Relaxed crystal structures

KCrF3 (P3121), relaxed in r2SCAN+U:
{"group": "P3_121", "cell": {"a": 5.905, "c": 7.255}, "sites": [["K", "3b", 0.3431, 0, "5/6"], ["Cr", "3a", 0.3161, 0, "1/3"], ["F", "3b", 0.8621, 0, "5/6"], ["F", "6c", 0.1254, 0.6116, 0.4938]]}

Cr2F7 (C2/c), relaxed in r2SCAN+U:
{"group": "C2/c", "cell": {"a": 12.717, "b": 6.387, "c": 7.156, "beta": 124.14}, "sites": [["Cr", "4a", 0, 0, 0], ["Cr", "4c", 0.25, 0.25, 0], ["F", "4e", 0, 0.1027, 0.25], ["F", "8f", 0.1221, 0.2075, 0.6885], ["F", "8f", 0.1311, 0.198, 0.0703], ["F", "8f", 0.2124, 0.4849, 0.4685]]}

K3Cr4F12 (R-3m), relaxed in r2SCAN+U:
{"group": "R-3m", "cell": {"a": 11.479, "c": 7.178}, "sites": [["K", "9d", 0.5, 0, 0.5], ["Cr", "3a", 0, 0, 0], ["Cr", "9e", 0.5, 0, 0], ["F", "18h", 0.0808, 0.1616, 0.1482], ["F", "18g", 0.258, 0, 0.5]]}

K3Cr4F12 (Amm2), relaxed in r2SCAN+U:
{"group": "Amm2", "cell": {"a": 5.856, "b": 11.495, "c": 8.074}, "sites": [["K", "4d", 0, 0.256, 0.25], ["K", "2b", 0.5, 0, 0.2536], ["Cr", "2a", 0, 0, 0.0001], ["Cr", "2a", 0, 0, 0.5024], ["Cr", "4e", 0.5, 0.2496, -0.0003], ["F", "2a", 0, 0, 0.2419], ["F", "2a", 0, 0, 0.7602], ["F", "4e", 0.5, 0.2439, 0.2497], ["F", "8f", 0.233, 0.1233, 0.0083], ["F", "8f", 0.2341, 0.3744, 0.9912]]}

K3Cr4F12 (P1), relaxed in r2SCAN+U:
{"group": "P1", "cell": {"a": 5.76, "b": 5.803, "c": 9.98, "alpha": 73.1, "beta": 106.72, "gamma": 120.16}, "sites": [["K", "1a", 0.125, 0.875, 0.375], ["K", "1a", 0.8658, 0.1311, 0.6258], ["K", "1a", 0.598, 0.3608, 0.8851], ["Cr", "1a", 0.9745, 0.9783, 0.009], ["Cr", "1a", 0.7411, 0.2394, 0.248], ["Cr", "1a", 0.5002, 0.5071, 0.5012], ["Cr", "1a", 0.2317, 0.7438, 0.7651], ["F", "1a", 0.3389, 0.0979, 0.1214], ["F", "1a", 0.8606, 0.1019, 0.1309], ["F", "1a", 0.8568, 0.6102, 0.1225], ["F", "1a", 0.1317, 0.3751, 0.3887], ["F", "1a", 0.6382, 0.3548, 0.3767], ["F", "1a", 0.6343, 0.8807, 0.3852], ["F", "1a", 0.8699, 0.6345, 0.629], ["F", "1a", 0.3623, 0.6386, 0.644], ["F", "1a", 0.3821, 0.1534, 0.6319], ["F", "1a", 0.604, 0.864, 0.8869], ["F", "1a", 0.0812, 0.8665, 0.8745], ["F", "1a", 0.0781, 0.3264, 0.8831]]}
